Relaxed structures: LuScMn4C4

In LuScMn4C4, a fraction x of the Mn atoms was replaced by Fe. Every composition used one cell of 10 atoms with 4 of these sites, and the atoms and the lattice relaxed.

LuScMn4C4 (F222), relaxed in SOGGA11 (VASP):
{"group": "F222", "cell": {"a": 6.288, "b": 8.242, "c": 8.732}, "sites": [["C", "8f", 0, 0.1992, 0], ["C", "8i", 0.25, 0.0536, 0.25], ["Lu", "4d", 0.25, 0.25, 0.75], ["Mn", "8g", 0, 0, 0.1378], ["Mn", "8h", 0.25, 0.25, 0.1113], ["Sc", "4b", 0, 0, 0.5]]}

LuScMn3FeC4 (C2), relaxed in PBEsol (our DFT code):
{"group": "C2", "cell": {"a": 6.087, "b": 8.63, "c": 5.042, "beta": 126.91}, "sites": [["C", "4c", 0.1941, 0.9996, 0.3893], ["C", "4c", 0.1961, 0.2509, 0.8921], ["Fe", "2b", 0, 0.1123, 0.5], ["Lu", "2b", 0, 0.7488, 0.5], ["Mn", "2a", 0, 0.1374, 0], ["Mn", "2a", 0, 0.8635, 0], ["Mn", "2b", 0, 0.3862, 0.5], ["Sc", "2a", 0, 0.5008, 0]]}

LuScMn3FeC4 (C2), relaxed in SOGGA11 (VASP):
{"group": "C2", "cell": {"a": 6.219, "b": 8.771, "c": 5.157, "beta": 126.92}, "sites": [["C", "4c", 0.1943, 0.9995, 0.3888], ["C", "4c", 0.1961, 0.251, 0.8925], ["Fe", "2b", 0, 0.111, 0.5], ["Lu", "2b", 0, 0.7491, 0.5], ["Mn", "2a", 0, 0.1386, 0], ["Mn", "2a", 0, 0.8625, 0], ["Mn", "2b", 0, 0.3872, 0.5], ["Sc", "2a", 0, 0.5006, 0]]}

LuScMn3FeC4 (C2), relaxed in HSE06 (our DFT code):
{"group": "C2", "cell": {"a": 6.089, "b": 8.641, "c": 5.036, "beta": 127.06}, "sites": [["C", "4c", 0.1917, 0.9991, 0.3872], ["C", "4c", 0.1948, 0.2518, 0.8923], ["Fe", "2b", 0, 0.1125, 0.5], ["Lu", "2b", 0, 0.7488, 0.5], ["Mn", "2a", 0, 0.1379, 0], ["Mn", "2a", 0, 0.8627, 0], ["Mn", "2b", 0, 0.387, 0.5], ["Sc", "2a", 0, 0.4993, 0]]}

LuScMn2Fe2C4 (C2), relaxed in PBEsol (our DFT code):
{"group": "C2", "cell": {"a": 6.021, "b": 8.664, "c": 5.017, "beta": 126.5}, "sites": [["C", "4c", 0.1946, 0.25, 0.8849], ["C", "4c", 0.1962, 0.0014, 0.3899], ["Fe", "2a", 0, 0.8644, 0], ["Fe", "2b", 0, 0.1119, 0.5], ["Lu", "2b", 0, 0.7491, 0.5], ["Mn", "2a", 0, 0.1366, 0], ["Mn", "2b", 0, 0.386, 0.5], ["Sc", "2a", 0, 0.4992, 0]]}

LuScMn2Fe2C4 (C2), relaxed in SOGGA11 (VASP):
{"group": "C2", "cell": {"a": 6.163, "b": 8.79, "c": 5.138, "beta": 126.62}, "sites": [["C", "4c", 0.1928, 0.2502, 0.885], ["C", "4c", 0.1965, 0.001, 0.3902], ["Fe", "2a", 0, 0.8625, 0], ["Fe", "2b", 0, 0.111, 0.5], ["Lu", "2b", 0, 0.7499, 0.5], ["Mn", "2a", 0, 0.137, 0], ["Mn", "2b", 0, 0.3876, 0.5], ["Sc", "2a", 0, 0.4995, 0]]}

LuScMn2Fe2C4 (C2), relaxed in HSE06 (our DFT code):
{"group": "C2", "cell": {"a": 6.028, "b": 8.639, "c": 4.936, "beta": 125.41}, "sites": [["C", "4c", 0.2011, 0.2464, 0.8826], ["C", "4c", 0.2037, 0.0046, 0.3886], ["Fe", "2a", 0, 0.8674, 0], ["Fe", "2b", 0, 0.1063, 0.5], ["Lu", "2b", 0, 0.7483, 0.5], ["Mn", "2a", 0, 0.1408, 0], ["Mn", "2b", 0, 0.3821, 0.5], ["Sc", "2a", 0, 0.5032, 0]]}

LuScMnFe3C4 (C2), relaxed in PBEsol (our DFT code):
{"group": "C2", "cell": {"a": 5.957, "b": 8.682, "c": 4.966, "beta": 125.56}, "sites": [["C", "4c", 0.2007, 0.0042, 0.3856], ["C", "4c", 0.2013, 0.2457, 0.8848], ["Fe", "2a", 0, 0.867, 0], ["Fe", "2b", 0, 0.1103, 0.5], ["Fe", "2b", 0, 0.3832, 0.5], ["Lu", "2b", 0, 0.7483, 0.5], ["Mn", "2a", 0, 0.1382, 0], ["Sc", "2a", 0, 0.5033, 0]]}

LuScMnFe3C4 (C2), relaxed in SOGGA11 (VASP):
{"group": "C2", "cell": {"a": 6.113, "b": 8.787, "c": 5.115, "beta": 126.1}, "sites": [["C", "4c", 0.1971, 0.247, 0.8862], ["C", "4c", 0.1974, 0.0028, 0.3863], ["Fe", "2a", 0, 0.8633, 0], ["Fe", "2b", 0, 0.111, 0.5], ["Fe", "2b", 0, 0.3865, 0.5], ["Lu", "2b", 0, 0.7499, 0.5], ["Mn", "2a", 0, 0.137, 0], ["Sc", "2a", 0, 0.5026, 0]]}

LuScMnFe3C4 (C2), relaxed in HSE06 (our DFT code):
{"group": "C2", "cell": {"a": 5.931, "b": 8.695, "c": 4.919, "beta": 124.92}, "sites": [["C", "4c", 0.2026, 0.0061, 0.3827], ["C", "4c", 0.2035, 0.2436, 0.8831], ["Fe", "2a", 0, 0.8672, 0], ["Fe", "2b", 0, 0.1086, 0.5], ["Fe", "2b", 0, 0.3826, 0.5], ["Lu", "2b", 0, 0.7483, 0.5], ["Mn", "2a", 0, 0.139, 0], ["Sc", "2a", 0, 0.5048, 0]]}

LuScFe4C4 (F222), relaxed in PBEsol (our DFT code):
{"group": "F222", "cell": {"a": 5.911, "b": 8.102, "c": 8.67}, "sites": [["C", "8f", 0, 0.195, 0], ["C", "8i", 0.25, 0.0583, 0.25], ["Fe", "8g", 0, 0, 0.1349], ["Fe", "8h", 0.25, 0.25, 0.1138], ["Lu", "4d", 0.25, 0.25, 0.75], ["Sc", "4b", 0, 0, 0.5]]}

LuScFe4C4 (F222), relaxed in SOGGA11 (VASP):
{"group": "F222", "cell": {"a": 6.079, "b": 8.272, "c": 8.772}, "sites": [["C", "8f", 0, 0.1953, 0], ["C", "8i", 0.25, 0.0582, 0.25], ["Fe", "8g", 0, 0, 0.1363], ["Fe", "8h", 0.25, 0.25, 0.1123], ["Lu", "4d", 0.25, 0.25, 0.75], ["Sc", "4b", 0, 0, 0.5]]}

LuScFe4C4 (F222), relaxed in HSE06 (our DFT code):
{"group": "F222", "cell": {"a": 5.868, "b": 8.123, "c": 8.668}, "sites": [["C", "8f", 0, 0.1961, 0], ["C", "8i", 0.25, 0.0609, 0.25], ["Fe", "8g", 0, 0, 0.1342], ["Fe", "8h", 0.25, 0.25, 0.1129], ["Lu", "4d", 0.25, 0.25, 0.75], ["Sc", "4b", 0, 0, 0.5]]}
